Relaxed structures: Pnma GeS(100) on I-42d CuInSe2(110)

6 cells of GeS(100) on 2 of CuInSe2(110), with [010] along [1-11]; the film is strained by +4.8% and −4.8% in the plane and +0.2% along its normal. The learned potential PET-MAD placed the film on the substrate, for up to three pairs of terminations. DFT then relaxed up to 6 Å on each side of the interface, with the rest of the substrate held and the rest of the film rigid, and the same atoms of each slab alone.

The strained slab of Pnma GeS(100) alone (60 Ge and 60 S atoms), relaxed in r2SCAN+rVV10:
120
Lattice="7.1032 0 0 2.323 13.3781 0 0 0 38.4" pbc="T T F"
Ge 2.158 3.952 7.261
Ge 5.71 3.952 7.26
Ge 1.749 8.411 7.261
Ge 5.301 8.411 7.26
Ge 4.891 12.871 7.261
Ge 8.443 12.87 7.26
S 0.757 1.089 7.57
S 4.309 1.09 7.569
S 3.899 5.549 7.57
S 7.451 5.549 7.57
S 3.49 10.008 7.57
S 7.042 10.008 7.57
S 2.321 3.334 9.594
S 5.873 3.334 9.593
S 1.912 7.793 9.594
S 5.463 7.793 9.594
S 5.054 12.253 9.594
S 8.606 12.253 9.594
Ge 0.593 1.731 9.908
Ge 4.144 1.731 9.908
Ge 3.735 6.19 9.908
Ge 7.287 6.19 9.908
Ge 3.325 10.65 9.908
Ge 6.877 10.65 9.908
Ge 2.379 0.653 12.604
Ge 5.93 0.653 12.604
Ge 1.969 5.112 12.604
Ge 5.521 5.112 12.604
Ge 5.111 9.572 12.604
Ge 8.663 9.572 12.604
S 3.804 3.507 12.903
S 7.355 3.507 12.903
S 3.394 7.967 12.903
S 6.946 7.967 12.903
S 2.985 12.426 12.903
S 6.536 12.426 12.903
S 2.233 1.277 14.964
S 5.784 1.277 14.964
S 1.823 5.736 14.964
S 5.375 5.736 14.964
S 4.965 10.195 14.964
S 8.517 10.195 14.964
Ge 3.952 2.884 15.261
Ge 7.504 2.884 15.261
Ge 3.543 7.344 15.261
Ge 7.094 7.344 15.261
Ge 3.133 11.803 15.261
Ge 6.685 11.803 15.261
Ge 2.061 3.989 17.871
Ge 5.613 3.989 17.871
Ge 1.652 8.448 17.871
Ge 5.204 8.448 17.871
Ge 4.794 12.908 17.871
Ge 8.345 12.908 17.871
S 0.637 1.134 18.173
S 4.189 1.134 18.173
S 3.779 5.593 18.173
S 7.331 5.593 18.173
S 3.37 10.053 18.173
S 6.921 10.053 18.173
S 2.208 3.365 20.224
S 5.76 3.365 20.224
S 1.799 7.824 20.224
S 5.35 7.824 20.224
S 4.941 12.283 20.224
S 8.492 12.283 20.224
Ge 0.487 1.758 20.526
Ge 4.039 1.758 20.526
Ge 3.629 6.217 20.526
Ge 7.181 6.217 20.526
Ge 3.22 10.677 20.526
Ge 6.771 10.677 20.526
Ge 2.379 0.653 23.14
Ge 5.93 0.653 23.14
Ge 1.969 5.112 23.14
Ge 5.521 5.112 23.14
Ge 5.111 9.572 23.14
Ge 8.663 9.572 23.14
S 3.804 3.507 23.438
S 7.355 3.507 23.438
S 3.394 7.967 23.438
S 6.946 7.967 23.438
S 2.985 12.426 23.438
S 6.536 12.426 23.438
S 2.233 1.277 25.499
S 5.784 1.277 25.499
S 1.823 5.736 25.499
S 5.375 5.736 25.499
S 4.965 10.195 25.499
S 8.517 10.195 25.499
Ge 3.952 2.884 25.796
Ge 7.504 2.884 25.796
Ge 3.543 7.344 25.796
Ge 7.094 7.344 25.796
Ge 3.133 11.803 25.796
Ge 6.685 11.803 25.796
Ge 2.165 3.94 28.51
Ge 5.716 3.94 28.51
Ge 1.755 8.4 28.51
Ge 5.307 8.4 28.51
Ge 4.897 12.859 28.51
Ge 8.449 12.859 28.51
S 0.74 1.08 28.838
S 4.292 1.08 28.838
S 3.882 5.54 28.838
S 7.434 5.54 28.838
S 3.473 9.999 28.838
S 7.024 9.999 28.838
S 2.319 3.293 30.834
S 5.871 3.293 30.834
S 1.91 7.752 30.834
S 5.462 7.752 30.834
S 5.052 12.212 30.834
S 8.604 12.212 30.834
Ge 0.582 1.698 31.173
Ge 4.134 1.698 31.173
Ge 3.724 6.157 31.173
Ge 7.276 6.157 31.173
Ge 3.315 10.617 31.173
Ge 6.866 10.617 31.173
